Relaxed structures: Im-3m W(110) on P63mc MoN(10-11)

6 cells of W(110) on 1 of MoN(10-11), with [1-1-1] along [1-210]; the film is strained by +4.8% and −2.9% in the plane and −0.5% along its normal. The learned potential PET-MAD placed the film on the substrate, for up to three pairs of terminations. DFT then relaxed up to 6 Å on each side of the interface, with the rest of the substrate held and the rest of the film rigid, and the same atoms of each slab alone.

The interface (Mo32N32W36), relaxed in r2SCAN+rVV10:
100
Lattice="5.7333 0 0 2.8667 7.512 0 0 0 40.32" pbc="T T F"
N 4.295 6.746 6.926
N 7.167 6.749 6.923
Mo 1.426 1.411 7.356
Mo 4.306 1.41 7.36
N 1.435 3.567 7.42
N 4.299 3.567 7.419
Mo 2.861 5.331 7.355
Mo 5.734 5.321 7.368
N 5.736 0.843 8.809
N 2.862 0.864 8.79
Mo 2.872 2.974 8.869
Mo 5.729 2.968 8.863
Mo 4.336 6.71 9.039
Mo 7.131 6.71 9.038
N 2.867 5.147 9.375
N 5.732 5.105 9.431
N 1.429 2.665 10.546
N 4.297 2.624 10.556
Mo 2.814 1.056 11.002
Mo 5.768 1.072 11.021
Mo 4.218 4.765 11.034
Mo 7.245 4.782 11.036
N 4.296 6.913 11.229
N 7.166 6.95 11.221
N 5.733 4.23 12.447
N 2.867 4.096 12.563
Mo 1.318 2.552 12.731
Mo 4.416 2.552 12.731
Mo 2.867 6.264 12.68
Mo 5.733 6.326 12.804
N 2.867 1.019 13.066
N 5.733 0.886 13.184
N 4.301 5.869 14.308
N 7.165 5.869 14.308
Mo 1.549 0.526 14.694
Mo 4.184 0.526 14.694
Mo 5.733 4.211 14.667
Mo 2.867 4.326 14.744
N 1.432 2.661 14.93
N 4.301 2.661 14.93
N 2.867 7.488 16.143
N 5.735 7.379 16.261
Mo 2.883 2.036 16.418
Mo 5.701 2.072 16.462
Mo 4.19 5.824 16.464
Mo 7.289 5.818 16.458
N 5.742 4.261 16.819
N 2.88 4.172 16.918
N 4.291 1.618 18.023
N 1.411 1.687 17.986
Mo 0.063 0.001 18.336
Mo 2.763 0.076 18.401
Mo 4.406 3.808 18.476
Mo 7.088 3.838 18.477
N 7.145 5.989 18.649
N 4.286 5.923 18.661
N 2.888 3.314 19.996
N 5.762 3.204 20.085
Mo 1.493 1.632 20.169
Mo 4.176 1.624 20.201
Mo 2.844 5.337 20.17
Mo 5.738 5.346 20.154
N 2.806 0.007 20.434
N 5.694 0.138 20.356
W 5.435 0.412 22.319
W 3.221 3.039 22.306
W 6.096 3.044 22.256
W 2.546 0.411 22.395
W 4.327 5.467 22.556
W 7.19 5.469 22.557
W 1.451 1.726 24.587
W 4.328 1.73 24.578
W 2.386 4.21 24.635
W 5.255 4.209 24.631
W 3.391 6.743 24.669
W 6.266 6.744 24.672
W 2.421 0.475 26.845
W 5.287 0.475 26.845
W 3.371 2.966 26.839
W 6.237 2.967 26.84
W 4.322 5.474 26.85
W 7.189 5.471 26.855
W 1.458 1.72 29.062
W 4.325 1.72 29.062
W 2.414 4.224 29.062
W 5.28 4.224 29.062
W 3.369 6.728 29.062
W 6.236 6.728 29.062
W 2.415 0.467 31.28
W 5.282 0.467 31.28
W 3.371 2.971 31.28
W 6.238 2.971 31.28
W 4.327 5.475 31.28
W 7.193 5.475 31.28
W 1.461 1.717 33.411
W 4.327 1.717 33.411
W 2.416 4.221 33.411
W 5.283 4.221 33.411
W 3.372 6.725 33.411
W 6.239 6.725 33.411

The strained slab of Im-3m W(110) alone (W36), relaxed in r2SCAN+rVV10:
36
Lattice="5.7333 0 0 2.8667 7.512 0 0 0 24" pbc="T T F"
W 2.381 0.446 6.534
W 5.247 0.446 6.534
W 6.203 2.95 6.534
W 3.336 2.95 6.534
W 4.292 5.454 6.534
W 7.159 5.454 6.534
W 1.425 1.698 8.664
W 4.291 1.698 8.664
W 2.38 4.202 8.664
W 5.247 4.202 8.664
W 3.336 6.706 8.664
W 6.203 6.706 8.664
W 2.38 0.446 10.9
W 5.247 0.446 10.9
W 3.336 2.95 10.9
W 6.202 2.95 10.9
W 4.291 5.454 10.9
W 7.158 5.454 10.901
W 1.424 1.698 13.113
W 4.291 1.698 13.113
W 2.38 4.202 13.113
W 5.247 4.202 13.113
W 3.335 6.706 13.113
W 6.202 6.706 13.113
W 2.382 0.445 15.331
W 5.248 0.445 15.331
W 3.337 2.949 15.331
W 6.204 2.949 15.331
W 4.293 5.453 15.331
W 7.159 5.453 15.331
W 1.427 1.695 17.462
W 4.294 1.695 17.462
W 2.382 4.199 17.462
W 5.249 4.199 17.462
W 3.338 6.703 17.462
W 6.205 6.703 17.462
